Computed properties of WTlOI4 (C2/m)

WTlOI4 was built from WTlOBr4 (C2/m; itself a constructed crystal) by replacing Br by I.

Structure relaxed by r2SCAN+rVV10 in our DFT code. Also run on that structure: the hybrid HSE06 (our DFT code) and the hybrid HISS (our DFT code). Relaxed separately: rVV10 (our DFT code).

Computing times, on virtual CPUs of a shared AMD EPYC server
Method | k-points | One run
r2SCAN+rVV10 (our DFT code) | 10×10×5 | 1.8 min on 2 CPUs
rVV10 (our DFT code) | 10×10×5 | 2.1 min on 1 CPU
r2SCAN (VASP) | 10×10×5 | not given
HSE06 (our DFT code) | 8×8×4 | 1.7 min on 8 CPUs
HISS (our DFT code) | 8×8×4 | 1.8 min on 8 CPUs
One run is the wall time to compute the 7-atom cell from scratch, at fixed geometry with those k-points, plus any analysis of its bands, orbitals and charges, which differs between methods.

The formation energy's elemental references include the I2 molecule. HSE06 tends to make a metal's bands too wide and its moments too large, so a GGA is often nearer to measurement. HISS tends to make a metal's bands too wide and its moments too large, so a GGA is often nearer to measurement. HISS is a doubly range-separated hybrid on PBE, with exact exchange only at middle range. The density of states is a broadened average over interpolated bands, and can be 20% or more from the value at the Fermi level itself.

data_WTlOI4
_symmetry_space_group_name_H-M 'C2/m'
_symmetry_Int_Tables_number 12
_cell_length_a 14.291
_cell_length_b 3.817
_cell_length_c 8.299
_cell_angle_alpha 90
_cell_angle_beta 107.46
_cell_angle_gamma 90
loop_
_atom_site_label
_atom_site_fract_x
_atom_site_fract_y
_atom_site_fract_z
O1 0 0 0.5
I1 0.3559 0 0.1954
I2 0.6388 0 0.3361
W1 0 0.5 0.5
Tl1 0 0 0

Property | Method and value
Formation energy (eV/atom) | r2SCAN+rVV10 gives −0.957, rVV10 gives −0.989
Volume per atom (Å³) | r2SCAN+rVV10 gives 30.84, rVV10 gives 31.67
Bulk modulus (GPa) | rVV10 gives 30
Density of states within 0.4 eV of E_F (states/eV per atom) | r2SCAN+rVV10 gives 0.44, HSE06 gives 0.32, rVV10 gives 0.53, HISS gives 0.31
Shear modulus (GPa) | rVV10 gives 18

It has no band gap in r2SCAN+rVV10, and the states at the Fermi level are mainly W d and I p. It has none in HSE06 or HISS either.

At 0 K, r2SCAN+rVV10 finds it unstable, with imaginary vibration at the zone centre (down to 45i cm⁻¹), though rVV10 finds no imaginary vibration at the zone centre.